Relaxed structures from a DFT study of gaseous Si(NH2)(OMe)2; name: amidodimethoxosilicon

They can include metastable forms and fragments. An ion may have rearranged or come apart. Learned potentials proposed many of the starting structures.

The neutral form of Si(NH2)(OMe)2 (2 C, 8 H, 1 N, 2 O and 1 Si atoms, doublet), relaxed in ωB97X-D3(BJ):
14
pbc="F F F"
Si 0.376 0.169 1.04
N 2.039 0.514 0.756
H 2.444 1.347 1.157
H 2.694 -0.254 0.77
C -1.058 -1.985 0.258
O 0.192 -1.322 0.355
H -1.843 -1.315 -0.133
H -1.384 -2.368 1.24
H -0.945 -2.835 -0.431
C -0.495 1.619 -1.059
O -0.577 1.308 0.329
H -0.933 0.811 -1.669
H -1.061 2.545 -1.239
H 0.551 1.767 -1.373

The cation of Si(NH2)(OMe)2 (2 C, 8 H, 1 N, 2 O and 1 Si atoms, charge +1, singlet), relaxed in ωB97X-D3(BJ):
14
pbc="F F F"
Si 0.515 -0.097 0.294
N 2.001 0.425 0.751
H 2.401 1.31 0.475
H 2.608 -0.127 1.344
C -1.13 -2.301 0.643
O 0.073 -1.503 0.805
H -1.859 -1.772 0.015
H -1.54 -2.482 1.644
H -0.833 -3.249 0.177
C -0.439 2.031 -1.263
O -0.448 0.74 -0.608
H -0.333 1.862 -2.342
H -1.401 2.512 -1.047
H 0.385 2.652 -0.887

The anion of Si(NH2)(OMe)2 (2 C, 8 H, 1 N, 2 O and 1 Si atoms, charge -1, singlet), relaxed in ωB97X-D3(BJ):
14
pbc="F F F"
Si 0.172 0.27 1.353
N 1.894 0.631 0.942
H 2.498 0.588 1.753
H 2.287 0.032 0.221
C -1.131 -1.79 0.172
O 0.114 -1.198 0.378
H -1.745 -1.237 -0.571
H -1.732 -1.842 1.106
H -1 -2.825 -0.203
C -0.256 1.475 -1.066
O -0.677 1.32 0.259
H -0.197 0.507 -1.605
H -0.973 2.123 -1.61
H 0.746 1.945 -1.128
